Relaxed surfaces of BN (P63/mmc)

Miller indices refer to the conventional cell with roughly a = 2.5 Å, c = 6.5 Å. A slab's termination, or an adsorbate's site, needn't be the most stable one. Unless it was free, the lattice is the bulk crystal's, which may come from another functional.

A (0001) slab (4 B and 4 N atoms), relaxed in r2SCAN+rVV10:
8
Lattice="2.5006 0 0 -1.2503 2.1656 0 0 0 22.9688" pbc="T T F"
B 1.25 0.722 6.582
N 0 1.444 6.58
N 1.25 0.722 9.851
B 0 1.444 9.851
B 1.25 0.722 13.118
N 0 1.444 13.118
N 1.25 0.722 16.389
B 0 1.444 16.387
